Relaxed point defects in Cd3SSeTe (P63mc)

Each is one defect in a periodic cell, named by the atoms that it adds and removes. Nearby atoms may have rearranged, and its site needn't be the most stable one. Unless it was free, the lattice is the bulk crystal's, which may come from another functional.

Se in place of one Cd atom (Cd41S14Se15Te14, charge +2), loosely relaxed in r2SCAN+rVV10:
84
Lattice="8.7043 7.5382 0 10.8804 -3.7691 0 4.3522 0 -21.352" pbc="T T T"
Cd 10.892 -1.225 -21.267
Cd 21.877 2.444 -21.317
Cd 12.902 2.452 -21.29
Cd 17.385 2.494 -21.287
Cd 8.687 2.665 -21.274
Cd 15.288 6.29 -21.317
S 10.896 -1.261 -18.786
S 15.23 -1.256 -18.776
S 8.698 2.526 -18.794
S 13.043 2.512 -18.805
S 17.395 2.51 -18.799
S 21.771 2.517 -18.826
S 15.244 6.301 -18.823
Cd 13.059 -2.53 -18.072
Cd 6.537 1.26 -18.081
Cd 10.877 1.259 -18.076
Cd 15.22 1.268 -18.089
Cd 19.588 1.273 -18.086
Cd 13.07 5.038 -18.107
Cd 17.407 5.029 -18.097
Se 13.052 -2.512 -15.456
Se 6.522 1.261 -15.463
Se 10.869 1.26 -15.456
Se 15.227 1.257 -15.469
Se 19.583 1.269 -15.465
Se 13.059 5.029 -15.482
Se 17.404 5.029 -15.473
Cd 10.869 -1.258 -14.604
Cd 15.225 -1.255 -14.609
Cd 8.693 2.523 -14.609
Cd 13.05 2.517 -14.616
Cd 17.4 2.516 -14.609
Cd 10.885 6.275 -14.607
Cd 15.227 6.281 -14.609
Te 6.533 -1.254 -11.803
Te 10.89 -1.262 -11.795
Te 15.241 -1.257 -11.804
Te 8.705 2.513 -11.804
Te 13.069 2.512 -11.81
Te 17.411 2.51 -11.803
Te 10.889 6.279 -11.803
Cd 13.074 -2.514 -10.677
Cd 6.534 1.26 -10.672
Cd 10.89 1.266 -10.688
Cd 15.238 1.256 -10.669
Cd 8.712 5.029 -10.676
Cd 13.065 5.026 -10.676
Cd 17.413 5.024 -10.677
S 13.064 -2.515 -8.132
S 6.528 1.26 -8.133
S 10.881 1.269 -8.143
S 15.232 1.26 -8.129
S 8.707 5.026 -8.135
S 13.059 5.025 -8.136
S 17.405 5.023 -8.13
Cd 10.882 -1.25 -7.583
Cd 6.522 -1.253 -7.532
Cd 15.235 -1.251 -7.522
Cd 8.699 2.513 -7.524
Cd 13.057 2.515 -7.52
Cd 17.412 2.503 -7.524
Cd 10.882 6.273 -7.528
Se 10.88 -1.247 -4.884
Se 6.51 -1.254 -4.841
Se 4.367 2.514 -4.833
Se 8.687 2.519 -4.835
Se 13.056 2.516 -4.832
Se 17.403 2.476 -4.833
Se 10.88 6.254 -4.838
Cd 8.706 -2.524 -4.225
Cd 13.056 -2.521 -4.198
Cd 10.871 1.265 -4.131
Cd 15.214 1.248 -4.016
Cd 6.539 1.251 -4.015
Cd 8.705 5.028 -4.002
Cd 13.057 5.023 -4.007
Te 8.754 -2.499 -1.253
Te 6.379 1.246 -1.173
Te 10.811 1.214 -1.188
Te 2.138 1.325 -1.238
Te 15.258 1.368 -1.174
Te 8.811 4.954 -1.16
Te 13.109 5.01 -1.16
Se 10.857 -1.316 -0.157

Te in place of one Cd atom (Cd41S14Se14Te15, charge +2), loosely relaxed in r2SCAN+rVV10:
84
Lattice="8.7043 7.5382 0 10.8804 -3.7691 0 4.3522 0 -21.352" pbc="T T T"
Cd 10.853 -1.223 -21.271
Cd 12.945 2.504 -21.296
Cd 17.411 2.513 -21.28
Cd 21.817 2.452 -21.316
Cd 8.723 2.609 -21.287
Cd 15.273 6.261 -21.316
S 10.888 -1.261 -18.788
S 8.698 2.516 -18.801
S 13.05 2.516 -18.806
S 17.396 2.509 -18.793
S 21.761 2.519 -18.822
S 15.237 6.298 -18.821
S 15.228 -1.252 -18.627
Cd 10.882 1.26 -18.082
Cd 19.586 1.261 -18.086
Cd 13.061 5.039 -18.103
Cd 17.402 5.029 -18.093
Cd 13.02 -2.545 -18.031
Cd 6.568 1.24 -18.037
Cd 15.221 1.304 -18.04
Se 10.877 1.26 -15.462
Se 19.583 1.262 -15.466
Se 13.054 5.031 -15.479
Se 17.405 5.031 -15.47
Se 13.036 -2.516 -15.422
Se 6.538 1.252 -15.427
Se 15.231 1.274 -15.429
Cd 15.227 -1.256 -14.628
Cd 10.858 -1.247 -14.587
Cd 8.711 2.523 -14.597
Cd 13.042 2.524 -14.602
Cd 17.416 2.523 -14.597
Cd 10.88 6.267 -14.597
Cd 15.226 6.267 -14.597
Te 6.536 -1.259 -11.798
Te 10.884 -1.259 -11.783
Te 15.236 -1.256 -11.819
Te 8.71 2.513 -11.8
Te 13.061 2.509 -11.803
Te 17.417 2.512 -11.797
Te 10.888 6.281 -11.799
Cd 13.075 -2.509 -10.679
Cd 6.529 1.262 -10.689
Cd 10.888 1.264 -10.672
Cd 15.24 1.253 -10.684
Cd 8.714 5.028 -10.676
Cd 13.065 5.024 -10.678
Cd 17.412 5.023 -10.663
S 6.53 1.26 -8.151
S 13.066 -2.514 -8.135
S 10.881 1.268 -8.131
S 15.231 1.258 -8.146
S 8.705 5.027 -8.14
S 13.059 5.026 -8.142
S 17.406 5.023 -8.121
Cd 10.884 -1.252 -7.576
Cd 15.242 -1.25 -7.538
Cd 6.519 -1.248 -7.544
Cd 8.694 2.517 -7.535
Cd 13.063 2.516 -7.535
Cd 17.407 2.499 -7.535
Cd 10.882 6.272 -7.543
Se 6.502 -1.244 -4.858
Se 10.882 -1.25 -4.88
Se 4.382 2.521 -4.853
Se 13.072 2.52 -4.851
Se 10.878 6.245 -4.858
Se 8.68 2.526 -4.849
Se 17.4 2.469 -4.849
Cd 8.695 -2.527 -4.26
Cd 13.073 -2.525 -4.247
Cd 10.876 1.278 -4.187
Cd 15.217 1.248 -4.01
Cd 6.54 1.252 -4.013
Cd 8.703 5.031 -4.007
Cd 13.057 5.025 -4.021
Te 8.648 -2.532 -1.304
Te 2.229 1.258 -1.3
Te 6.454 1.247 -1.171
Te 10.837 1.303 -1.247
Te 15.233 1.316 -1.168
Te 8.765 5.003 -1.165
Te 13.09 5.009 -1.175
Te 10.867 -1.308 -0.072

Cd in place of one S atom (Cd43S13Se14Te14, charge -2), loosely relaxed in r2SCAN+rVV10:
84
Lattice="8.7043 7.5382 0 10.8804 -3.7691 0 4.3522 0 -21.352" pbc="T T T"
Cd 11.077 -1.34 -21.335
Cd 15.904 -0.91 -20.562
S 8.817 2.412 -18.887
S 17.46 2.541 -18.862
S 12.986 2.634 -18.853
S 15.213 6.077 -18.913
S 10.769 -1.27 -18.812
S 21.587 2.42 -18.827
Cd 6.532 1.127 -18.725
Cd 15.176 1.261 -18.548
Cd 19.49 1.102 -18.201
Cd 12.941 5.105 -18.179
Cd 10.969 1.218 -18.145
Cd 17.375 4.983 -18.146
Cd 15.009 -1.442 -17.995
Cd 12.695 -2.722 -17.886
Se 6.358 1.269 -15.747
Se 15.14 1.211 -15.645
Se 10.768 1.227 -15.467
Se 19.442 1.199 -15.511
Se 12.909 4.984 -15.493
Se 17.242 5.009 -15.475
Se 12.755 -2.652 -15.171
Cd 15.04 -1.317 -14.753
Cd 15.056 6.345 -14.778
Cd 8.498 2.433 -14.741
Cd 13.009 2.44 -14.704
Cd 17.245 2.459 -14.694
Cd 10.64 -1.25 -14.523
Cd 10.722 6.117 -14.519
Te 15.241 -1.255 -11.882
Te 6.501 -1.24 -11.906
Te 8.678 2.516 -11.871
Te 13.058 2.513 -11.84
Te 17.4 2.536 -11.845
Te 10.844 -1.219 -11.704
Te 10.856 6.236 -11.694
Cd 13.078 -2.492 -10.702
Cd 6.525 1.245 -10.689
Cd 10.864 1.334 -10.653
Cd 15.239 1.252 -10.691
Cd 13.107 5.02 -10.652
Cd 17.341 5.038 -10.668
Cd 8.631 4.999 -10.636
S 13.087 -2.488 -8.156
S 6.555 1.25 -8.153
S 15.273 1.276 -8.152
S 10.903 1.293 -8.123
S 8.695 5.044 -8.105
S 13.114 5.049 -8.117
S 17.424 5.038 -8.139
Cd 10.895 -1.24 -7.469
Cd 15.267 -1.24 -7.481
Cd 13.093 2.528 -7.461
Cd 10.904 6.295 -7.492
Cd 6.581 -1.246 -7.39
Cd 8.713 2.526 -7.443
Cd 17.418 2.55 -7.392
Se 10.942 -1.245 -4.829
Se 8.766 2.534 -4.808
Se 13.135 2.53 -4.824
Se 4.456 2.555 -4.844
Se 10.948 6.29 -4.849
Se 6.676 -1.273 -4.746
Se 17.474 2.629 -4.743
Cd 13.162 -2.486 -3.986
Cd 8.756 5.057 -3.953
Cd 13.138 5.055 -3.979
Cd 6.597 1.263 -3.935
Cd 10.962 1.276 -3.935
Cd 15.32 1.292 -3.934
Cd 8.854 -2.439 -3.631
Te 10.922 1.178 -1.154
Te 2.183 1.334 -1.217
Te 8.733 5.059 -1.155
Te 13.19 5.075 -1.18
Te 6.615 1.217 -1.145
Te 15.3 1.311 -1.136
Te 9.161 -2.29 -0.824
Cd 4.424 2.495 -0.073
Cd 10.959 6.326 -0.087
Cd 8.779 2.533 -0.017
Cd 13.044 2.55 -0.043
Cd 17.444 2.657 0

Cd in place of one S atom (Cd43S13Se14Te14, charge -4), relaxed in r2SCAN+rVV10:
84
Lattice="8.7043 7.5382 0 10.8804 -3.7691 0 4.3522 0 -21.352" pbc="T T T"
Cd 15.063 -1.312 -20.325
S 10.714 -1.17 -18.9
S 8.955 2.51 -18.876
S 21.678 2.467 -18.87
S 17.614 2.658 -18.902
S 13.143 2.661 -18.842
S 15.241 6.233 -18.845
Cd 13.007 -2.43 -18.63
Cd 15.406 1.336 -18.517
Cd 6.635 1.35 -18.55
Cd 19.596 1.188 -18.175
Cd 11.096 1.274 -18.199
Cd 13.015 5.134 -18.207
Cd 17.373 5.073 -18.133
Cd 15.287 -1.216 -17.627
Se 13.1 -2.487 -15.629
Se 6.532 1.223 -15.515
Se 19.581 1.233 -15.489
Se 10.908 1.259 -15.511
Se 15.222 1.273 -15.521
Se 13.042 5.044 -15.507
Se 17.422 5.017 -15.462
Cd 10.946 -1.281 -14.72
Cd 8.681 2.46 -14.696
Cd 13.081 2.524 -14.669
Cd 17.381 2.481 -14.671
Cd 10.866 6.345 -14.721
Cd 15.229 6.286 -14.655
Cd 15.255 -1.252 -14.567
Te 10.874 -1.264 -11.855
Te 10.875 6.273 -11.855
Te 6.511 -1.289 -11.799
Te 15.227 -1.272 -11.763
Te 8.712 2.499 -11.836
Te 13.042 2.507 -11.813
Te 17.414 2.496 -11.815
Cd 13.019 -2.537 -10.66
Cd 6.558 1.233 -10.656
Cd 8.717 5.009 -10.657
Cd 17.42 5.018 -10.657
Cd 10.877 1.237 -10.648
Cd 15.225 1.275 -10.648
Cd 13.026 5.02 -10.632
S 13.048 -2.519 -8.142
S 6.527 1.249 -8.132
S 10.869 1.238 -8.13
S 15.212 1.244 -8.124
S 8.702 5.011 -8.135
S 13.04 5.017 -8.11
S 17.409 5.013 -8.134
Cd 6.525 -1.271 -7.483
Cd 15.222 -1.275 -7.454
Cd 17.398 2.494 -7.49
Cd 10.863 6.283 -7.453
Cd 10.877 -1.271 -7.432
Cd 8.703 2.498 -7.445
Cd 13.032 2.496 -7.448
Se 6.517 -1.255 -4.832
Se 10.872 -1.277 -4.793
Se 4.296 2.477 -4.798
Se 8.733 2.483 -4.79
Se 13.005 2.476 -4.792
Se 17.406 2.499 -4.838
Se 10.86 6.32 -4.8
Cd 15.227 1.246 -3.995
Cd 6.516 1.271 -3.965
Cd 8.705 5.011 -3.959
Cd 13.039 5.019 -4.011
Cd 8.672 -2.533 -3.899
Cd 10.866 1.203 -3.761
Cd 13.021 -2.51 -3.739
Te 15.23 1.246 -1.189
Te 6.519 1.253 -1.158
Te 8.715 5.021 -1.152
Te 13.013 5.023 -1.204
Te 8.851 -2.421 -1.128
Te 10.865 0.986 -0.956
Te 1.916 1.402 -0.939
Cd 6.545 -1.328 -0.072
Cd 12.998 2.488 -0.064
Cd 4.297 2.466 -0.038
Cd 8.755 2.495 -0.013
Cd 17.384 2.566 -0.046
Cd 10.888 6.354 -0.014

Cd in place of one S atom (Cd43S13Se14Te14, charge -1, atomic moments summing to 0.5 μB), relaxed in r2SCAN+rVV10:
84
Lattice="8.7043 7.5382 0 10.8804 -3.7691 0 4.3522 0 -21.352" pbc="T T T"
Cd 11.085 -1.339 -21.337
Cd 15.944 -0.901 -20.597
S 8.865 2.453 -18.909
S 13.026 2.575 -18.853
S 17.501 2.589 -18.886
S 15.167 6.185 -18.905
S 10.742 -1.279 -18.819
S 21.614 2.419 -18.834
Cd 6.642 1.209 -18.602
Cd 15.279 1.364 -18.474
Cd 19.518 1.134 -18.175
Cd 12.943 5.067 -18.168
Cd 10.973 1.19 -18.13
Cd 17.321 5.037 -18.142
Cd 14.984 -1.42 -18.005
Cd 12.68 -2.72 -17.891
Se 6.343 1.261 -15.762
Se 15.133 1.167 -15.675
Se 10.76 1.207 -15.472
Se 19.429 1.19 -15.511
Se 12.901 4.966 -15.5
Se 17.222 4.997 -15.484
Se 12.732 -2.679 -15.183
Cd 15.042 6.327 -14.758
Cd 15.007 -1.357 -14.736
Cd 8.501 2.428 -14.736
Cd 12.999 2.425 -14.704
Cd 17.234 2.45 -14.692
Cd 10.627 -1.271 -14.51
Cd 10.714 6.098 -14.5
Te 15.236 -1.263 -11.887
Te 6.491 -1.236 -11.907
Te 8.664 2.51 -11.882
Te 13.056 2.501 -11.856
Te 17.384 2.52 -11.857
Te 10.835 -1.231 -11.707
Te 10.853 6.227 -11.694
Cd 13.072 -2.499 -10.701
Cd 6.518 1.245 -10.678
Cd 15.228 1.241 -10.682
Cd 10.854 1.329 -10.667
Cd 13.103 5.005 -10.656
Cd 17.33 5.025 -10.678
Cd 8.623 4.994 -10.641
S 13.079 -2.491 -8.157
S 17.418 5.035 -8.152
S 6.548 1.253 -8.146
S 10.897 1.288 -8.137
S 15.264 1.27 -8.148
S 8.693 5.039 -8.111
S 13.104 5.041 -8.122
Cd 10.889 -1.243 -7.474
Cd 15.254 -1.247 -7.469
Cd 13.081 2.522 -7.459
Cd 10.898 6.293 -7.488
Cd 6.575 -1.252 -7.403
Cd 8.714 2.522 -7.443
Cd 17.415 2.548 -7.402
Se 6.675 -1.277 -4.753
Se 10.925 -1.247 -4.822
Se 4.439 2.545 -4.824
Se 8.777 2.529 -4.799
Se 13.122 2.528 -4.814
Se 10.943 6.306 -4.835
Se 17.478 2.625 -4.748
Cd 13.132 -2.472 -3.975
Cd 6.599 1.259 -3.959
Cd 15.32 1.296 -3.959
Cd 8.757 5.054 -3.961
Cd 13.134 5.06 -3.996
Cd 10.963 1.262 -3.927
Cd 8.84 -2.449 -3.631
Te 6.635 1.209 -1.162
Te 2.207 1.332 -1.174
Te 15.319 1.321 -1.155
Te 8.739 5.066 -1.153
Te 13.199 5.092 -1.189
Te 10.936 1.191 -1.116
Te 9.172 -2.279 -0.815
Cd 4.468 2.514 -0.106
Cd 13.078 2.57 -0.079
Cd 10.968 6.311 -0.09
Cd 8.771 2.545 -0.031
Cd 17.451 2.668 -0.007

Cd in place of one Se atom (Cd43S14Se13Te14, charge +2), relaxed in r2SCAN+rVV10:
84
Lattice="8.7043 7.5382 0 10.8804 -3.7691 0 4.3522 0 -21.352" pbc="T T T"
Cd 10.872 -1.311 -21.304
Cd 15.177 -1.234 -21.292
Cd 17.34 2.49 -21.311
Cd 13.088 2.571 -21.291
Cd 21.789 2.555 -21.286
Cd 15.27 6.231 -21.301
Cd 8.687 2.493 -21.234
S 10.886 -1.264 -18.802
S 15.23 -1.259 -18.794
S 8.701 2.508 -18.761
S 13.064 2.511 -18.793
S 17.4 2.504 -18.809
S 21.761 2.518 -18.788
S 15.238 6.281 -18.8
Cd 13.062 -2.508 -18.092
Cd 6.511 1.247 -18.099
Cd 10.898 1.245 -18.117
Cd 15.235 1.248 -18.094
Cd 19.582 1.274 -18.114
Cd 13.062 5.027 -18.114
Cd 17.413 5.019 -18.121
Se 13.062 -2.504 -15.454
Se 15.227 1.243 -15.456
Se 6.507 1.262 -15.462
Se 10.877 1.256 -15.487
Se 19.577 1.259 -15.485
Se 13.054 5.027 -15.482
Se 17.403 5.022 -15.489
Cd 10.867 -1.259 -14.659
Cd 8.697 2.508 -14.669
Cd 13.049 2.513 -14.654
Cd 10.873 6.277 -14.659
Cd 15.23 6.278 -14.654
Cd 15.225 -1.258 -14.577
Cd 17.4 2.511 -14.65
Te 6.53 -1.278 -11.835
Te 10.867 -1.232 -11.839
Te 8.719 2.521 -11.849
Te 13.051 2.518 -11.836
Te 17.44 2.522 -11.832
Te 10.895 6.268 -11.84
Te 15.235 -1.254 -11.717
Cd 12.992 -2.54 -10.719
Cd 6.598 1.221 -10.717
Cd 10.886 1.271 -10.696
Cd 15.246 1.335 -10.709
Cd 8.723 5.025 -10.704
Cd 13.064 5.027 -10.691
Cd 17.42 5.033 -10.695
S 10.868 1.263 -8.157
S 8.719 5.035 -8.164
S 13.062 5.018 -8.152
S 17.41 5.026 -8.154
S 13.045 -2.513 -8.141
Cd 15.233 -1.256 -8.134
S 6.54 1.249 -8.137
S 15.235 1.274 -8.129
Cd 6.524 -1.279 -7.535
Cd 10.86 -1.239 -7.546
Cd 8.709 2.537 -7.544
Cd 13.031 2.509 -7.537
Cd 17.438 2.516 -7.548
Cd 10.897 6.268 -7.546
Se 6.534 -1.319 -4.862
Se 10.871 -1.236 -4.872
Se 8.705 2.536 -4.871
Se 12.986 2.536 -4.865
Se 17.466 2.483 -4.874
Se 10.871 6.263 -4.872
Cd 8.734 -2.548 -3.989
Cd 10.853 1.255 -3.953
Cd 13.036 5.048 -3.95
Cd 12.84 -2.637 -3.941
Cd 6.773 1.086 -3.93
Cd 15.215 1.616 -3.929
Cd 8.727 5.006 -3.918
Cd 4.366 2.537 -3.189
Te 8.701 -2.507 -1.175
Te 10.844 1.248 -1.155
Te 13.069 4.996 -1.154
Te 2.152 1.25 -1.114
Te 6.54 1.255 -1.106
Te 15.236 1.263 -1.115
Te 8.704 5.061 -1.129

Cd in place of one Se atom (Cd43S14Se13Te14, charge -2), relaxed in r2SCAN+rVV10:
84
Lattice="8.7043 7.5382 0 10.8804 -3.7691 0 4.3522 0 -21.352" pbc="T T T"
Cd 15.137 -1.179 -21.338
Cd 8.705 2.496 -21.333
Cd 17.356 2.576 -21.339
Cd 21.798 2.58 -21.341
S 10.892 -1.258 -18.833
S 15.226 -1.223 -18.805
S 8.703 2.527 -18.794
S 13.06 2.527 -18.826
S 17.372 2.54 -18.802
S 21.8 2.549 -18.803
S 15.235 6.288 -18.828
Cd 6.522 1.269 -18.183
Cd 10.884 1.263 -18.202
Cd 19.593 1.299 -18.242
Cd 13.071 5.034 -18.154
Cd 17.414 5.049 -18.168
Cd 13.068 -2.488 -18.133
Cd 15.22 1.279 -18.121
Se 19.595 1.276 -15.567
Se 13.069 -2.495 -15.475
Se 6.527 1.273 -15.513
Se 10.896 1.274 -15.541
Se 15.237 1.27 -15.466
Se 13.063 5.043 -15.502
Se 17.429 5.052 -15.515
Cd 8.718 2.536 -14.698
Cd 17.437 2.532 -14.678
Cd 10.873 6.281 -14.65
Cd 15.245 6.292 -14.667
Cd 10.889 -1.223 -14.65
Cd 15.243 -1.248 -14.596
Cd 13.048 2.533 -14.64
Te 6.557 -1.311 -11.862
Te 8.757 2.532 -11.884
Te 17.487 2.548 -11.868
Te 10.888 -1.21 -11.843
Te 15.258 -1.242 -11.789
Te 13.013 2.523 -11.835
Te 10.878 6.256 -11.84
Cd 6.608 1.222 -10.772
Cd 15.266 1.356 -10.759
Cd 13.039 -2.526 -10.718
Cd 13.072 5.042 -10.654
Cd 10.869 1.266 -10.588
Cd 8.708 5.005 -10.617
Cd 17.461 5.043 -10.624
S 6.639 1.142 -8.278
S 15.234 1.382 -8.268
S 13.015 -2.587 -8.222
S 10.878 1.247 -8.082
S 8.67 4.956 -8.106
S 13.048 5.048 -8.142
S 17.49 5.024 -8.114
Cd 4.423 2.465 -7.644
Cd 6.569 -1.291 -7.462
Cd 13.081 2.527 -7.457
Cd 10.837 6.267 -7.46
Cd 10.961 -1.282 -7.357
Cd 8.661 2.445 -7.352
Cd 17.386 2.508 -7.421
Cd 15.224 -0.836 -5.032
Se 6.709 -1.508 -4.82
Se 12.81 2.549 -4.82
Se 17.394 2.572 -4.769
Se 10.73 6.118 -4.814
Se 11.357 -1.302 -4.73
Se 8.267 2.248 -4.732
Cd 10.636 1.187 -4.076
Cd 13.049 5.031 -4.078
Cd 9.111 -2.474 -4.037
Cd 8.545 4.788 -4.044
Cd 5.763 0.791 -3.902
Cd 2.863 0.892 -3.787
Cd 15.084 1.496 -3.834
Te 8.681 -2.468 -1.2
Te 6.541 1.31 -1.155
Te 10.874 1.3 -1.208
Te 8.697 5.057 -1.187
Te 13.053 5.073 -1.204
Te 2.115 1.317 -1.067
Te 15.224 1.313 -0.995
Cd 6.508 -1.206 -0.021
Cd 8.729 2.557 -0.009
Cd 10.873 6.304 -0.019

Cd in place of one Se atom (Cd43S14Se13Te14, charge +1, atomic moments summing to 0.5 μB), relaxed in r2SCAN+rVV10:
84
Lattice="8.7043 7.5382 0 10.8804 -3.7691 0 4.3522 0 -21.352" pbc="T T T"
Cd 10.886 -1.238 -21.306
Cd 15.211 -1.207 -21.325
Cd 17.397 2.514 -21.282
Cd 8.761 2.604 -21.315
Cd 13.087 2.583 -21.29
Cd 21.779 2.567 -21.264
Cd 15.273 6.299 -21.333
S 10.891 -1.251 -18.788
S 15.238 -1.246 -18.808
S 8.701 2.522 -18.806
S 13.067 2.529 -18.775
S 17.398 2.521 -18.768
S 21.777 2.528 -18.754
S 15.243 6.301 -18.813
Cd 13.071 -2.492 -18.108
Cd 6.523 1.266 -18.124
Cd 10.888 1.267 -18.138
Cd 15.231 1.255 -18.106
Cd 19.587 1.272 -18.132
Cd 13.081 5.042 -18.114
Cd 17.414 5.042 -18.126
Se 13.065 -2.498 -15.46
Se 15.225 1.244 -15.46
Se 6.51 1.265 -15.476
Se 10.875 1.264 -15.493
Se 19.578 1.258 -15.487
Se 13.061 5.03 -15.472
Se 17.403 5.031 -15.483
Cd 10.871 -1.25 -14.663
Cd 8.694 2.51 -14.667
Cd 13.048 2.513 -14.651
Cd 17.4 2.513 -14.664
Cd 10.872 6.282 -14.668
Cd 15.229 -1.257 -14.586
Cd 15.231 6.288 -14.644
Te 6.539 -1.269 -11.83
Te 10.881 -1.237 -11.843
Te 8.719 2.513 -11.849
Te 13.058 2.51 -11.832
Te 17.434 2.514 -11.844
Te 10.885 6.275 -11.846
Te 15.245 -1.253 -11.737
Cd 13.016 -2.534 -10.704
Cd 6.591 1.232 -10.691
Cd 10.887 1.266 -10.688
Cd 15.252 1.322 -10.684
Cd 8.716 5.02 -10.699
Cd 13.06 5.03 -10.708
Cd 17.432 5.023 -10.698
S 10.866 1.256 -8.157
S 8.714 5.023 -8.168
S 13.062 5.021 -8.177
S 17.426 5.018 -8.167
S 13.056 -2.517 -8.132
S 6.542 1.245 -8.125
S 15.237 1.276 -8.118
Cd 15.241 -1.251 -7.999
Cd 6.531 -1.298 -7.52
Cd 10.866 -1.244 -7.506
Cd 8.72 2.534 -7.471
Cd 13.02 2.52 -7.499
Cd 17.451 2.521 -7.472
Cd 10.895 6.254 -7.526
Se 6.575 -1.424 -4.873
Se 12.967 2.589 -4.856
Se 10.841 6.163 -4.865
Se 10.876 -1.22 -4.843
Se 8.65 2.462 -4.818
Se 17.426 2.469 -4.826
Cd 6.628 1.008 -3.974
Cd 15.146 1.379 -4.04
Cd 12.7 -2.786 -3.9
Cd 8.764 -2.58 -3.948
Cd 10.87 1.292 -3.933
Cd 8.663 4.946 -3.917
Cd 13.061 5.057 -3.914
Cd 4.288 2.439 -3.587
Te 8.713 -2.482 -1.143
Te 2.202 1.312 -1.136
Te 6.577 1.289 -1.112
Te 10.876 1.298 -1.134
Te 15.255 1.352 -1.121
Te 13.082 5.032 -1.12
Te 8.71 5.087 -1.118

Cd in place of one Se atom (Cd43S14Se13Te14, charge -1, atomic moments summing to 0.5 μB), relaxed in r2SCAN+rVV10:
84
Lattice="8.7043 7.5382 0 10.8804 -3.7691 0 4.3522 0 -21.352" pbc="T T T"
Cd 15.139 -1.182 -21.333
Cd 8.696 2.503 -21.343
Cd 13.093 2.567 -21.348
S 10.885 -1.253 -18.823
S 15.226 -1.228 -18.801
S 8.702 2.539 -18.805
S 13.06 2.532 -18.814
S 17.388 2.536 -18.82
S 21.78 2.544 -18.821
S 15.234 6.292 -18.823
Cd 6.527 1.273 -18.172
Cd 10.88 1.269 -18.188
Cd 19.59 1.296 -18.201
Cd 13.061 5.043 -18.153
Cd 17.41 5.045 -18.16
Cd 13.062 -2.491 -18.134
Cd 15.228 1.28 -18.127
Se 13.063 -2.496 -15.481
Se 6.526 1.273 -15.509
Se 10.886 1.272 -15.533
Se 15.236 1.274 -15.475
Se 19.594 1.275 -15.54
Se 13.058 5.047 -15.502
Se 17.421 5.049 -15.51
Cd 10.884 -1.229 -14.651
Cd 8.711 2.53 -14.682
Cd 13.045 2.532 -14.653
Cd 17.429 2.532 -14.671
Cd 15.239 6.294 -14.662
Cd 15.239 -1.246 -14.617
Cd 10.875 6.287 -14.643
Te 6.56 -1.3 -11.855
Te 8.739 2.515 -11.867
Te 17.485 2.544 -11.862
Te 10.893 -1.225 -11.841
Te 15.256 -1.248 -11.804
Te 13.004 2.526 -11.846
Te 10.879 6.257 -11.831
Cd 15.254 1.347 -10.788
Cd 13.051 -2.527 -10.715
Cd 6.584 1.223 -10.743
Cd 13.077 5.041 -10.669
Cd 10.867 1.257 -10.603
Cd 8.711 4.996 -10.625
Cd 17.46 5.04 -10.639
S 15.232 1.383 -8.28
S 13.05 -2.561 -8.201
S 6.57 1.189 -8.231
S 13.064 5.038 -8.151
S 10.856 1.247 -8.089
S 8.689 4.973 -8.108
S 17.481 5.037 -8.123
Cd 15.265 -1.221 -7.704
Cd 6.561 -1.281 -7.454
Cd 13.056 2.52 -7.47
Cd 10.869 6.264 -7.459
Cd 10.951 -1.275 -7.354
Cd 17.403 2.517 -7.445
Cd 8.655 2.464 -7.345
Cd 15.239 -0.843 -5.016
Se 6.704 -1.516 -4.816
Se 12.796 2.523 -4.834
Se 17.439 2.563 -4.795
Se 10.755 6.091 -4.818
Se 11.353 -1.328 -4.733
Se 8.267 2.241 -4.728
Cd 13.06 5.001 -4.052
Cd 9.102 -2.481 -4.013
Cd 10.622 1.149 -4.048
Cd 8.575 4.77 -4.015
Cd 5.793 0.782 -3.859
Cd 15.109 1.591 -3.911
Cd 2.871 0.858 -3.784
Te 8.677 -2.469 -1.188
Te 10.878 1.297 -1.197
Te 8.703 5.062 -1.176
Te 13.058 5.068 -1.19
Te 2.111 1.317 -1.08
Te 6.551 1.316 -1.132
Te 15.231 1.299 -1.085
Cd 6.508 -1.201 -0.009
Cd 13.034 2.558 -0.007
Cd 17.429 2.567 -0.008
Cd 10.882 6.313 -0.013
